Relaxed surfaces of Sr2CaWO6 (P21/c)

Miller indices refer to the conventional cell with roughly a = 5.8 Å, b = 5.8 Å, c = 10.0 Å, beta = 125.2°. A slab's termination, or an adsorbate's site, needn't be the most stable one. Unless it was free, the lattice is the bulk crystal's, which may come from another functional.

A (10-2) slab (6 Ca, 36 O, 12 Sr and 6 W atoms), relaxed in r2SCAN with the first 26 atoms held:
60
Lattice="5.8742 0 0 0 10.0005 0 0 0 29.5574" pbc="T T F"
O 5.716 1.203 12.419
O 3.095 6.203 12.419
Sr 3.185 1.67 12.736
Sr 5.626 6.671 12.736
O 1.835 3.803 12.8
O 1.102 8.804 12.8
O 4.508 4.033 13.236
O 4.303 9.033 13.236
W 2.937 4.957 13.878
W 0 9.957 13.878
O 1.571 0.881 14.519
O 1.366 5.881 14.519
O 4.772 1.11 14.955
Sr 0.248 3.243 15.019
O 4.039 6.111 14.955
Sr 2.689 8.244 15.019
O 2.779 3.711 15.336
O 0.158 8.711 15.336
Ca 2.937 1.609 16.237
Ca 0 6.609 16.237
O 5.716 4.508 17.138
O 3.095 9.508 17.138
O 1.102 2.108 17.519
Sr 3.185 4.975 17.455
O 1.835 7.108 17.519
Sr 5.626 9.975 17.455
O 4.975 6.96 7.728
Sr 0.185 2.877 7.881
O 1.915 0.86 7.995
O 3.519 3.248 8.119
Sr 3.38 8.741 8.233
O 1.062 5.24 8.419
O 4.646 0.835 8.513
W 3.1 1.768 9.133
W 0.095 6.597 9.171
O 1.578 7.64 9.578
O 1.429 2.611 9.889
Sr 2.891 4.777 10.231
O 4.839 7.903 10.172
Sr 0.338 0.052 10.295
O 2.846 0.265 10.456
O 5.445 5.402 10.519
O 3.989 2.653 10.598
Ca 0.017 3.307 11.529
Ca 2.984 8.311 11.523
O 4.269 2.354 17.929
O 4.532 7.383 17.998
W 2.961 8.277 18.608
W 5.84 3.201 18.694
O 1.342 9.193 19.246
O 1.565 4.057 19.275
Sr 2.597 1.595 19.507
Sr 0.499 6.329 19.458
O 3.977 9.537 19.633
O 4.748 4.417 19.716
O 0.095 1.868 20.015
O 2.739 7.038 20.016
Ca 5.725 9.303 20.884
Ca 3.907 5.823 21.297
O 5.462 7.227 21.507

A (100) slab (6 Ca, 36 O, 12 Sr and 6 W atoms), relaxed in r2SCAN:
60
Lattice="5.8742 0 0 0 10.029 0 0 0 29.5172" pbc="T T F"
Ca 0.095 9.892 7.918
O 2.085 9.319 8.469
O 1.075 4.007 8.741
O 4.692 8.584 8.984
O 4.237 3.72 9.13
Sr 0.262 6.492 9.08
O 0.084 1.513 9.235
Sr 2.702 1.849 9.236
O 2.696 6.676 9.188
W 2.966 8.354 9.923
W 5.806 3.335 10
O 3.111 0.049 10.829
O 5.732 5.036 10.919
O 1.316 8.037 10.934
O 1.56 2.893 11.149
Sr 3.087 5.013 11.101
Sr 5.61 0.02 11.342
O 4.011 7.63 11.377
O 4.765 2.53 11.483
Ca 2.944 1.652 12.533
Ca 5.832 6.712 12.461
O 1.863 5.679 13.235
O 1.102 0.576 13.331
Sr 0.242 3.394 13.416
Sr 2.661 8.375 13.439
O 4.497 5.31 13.642
O 4.291 0.218 13.708
O 2.733 3.242 14.148
O 0.171 8.226 14.125
W 2.933 5.059 14.713
W 5.87 0.013 14.804
O 5.67 1.831 15.37
O 3.108 6.875 15.393
O 1.354 4.854 15.809
O 1.56 9.791 15.875
Sr 3.179 1.678 16.101
Sr 5.598 6.727 16.078
O 4.039 4.496 16.186
O 4.8 9.422 16.283
Ca 0.007 3.42 16.985
Ca 2.895 8.389 17.056
O 1.828 2.543 18.034
O 1.074 7.471 18.14
Sr 2.673 5.052 18.176
Sr 0.149 0.059 18.416
O 4.497 2.18 18.368
O 2.795 0.036 18.599
O 4.253 7.065 18.583
O 0.174 5.023 18.688
W 2.869 1.737 19.517
W 0.029 6.748 19.594
Sr 5.639 3.224 20.281
O 3.021 3.56 20.283
O 5.633 8.425 20.329
O 1.3 1.352 20.387
Sr 3.199 8.609 20.437
O 1.755 6.517 20.533
O 4.012 1.065 20.776
O 5.023 5.782 21.048
Ca 3.032 5.209 21.6
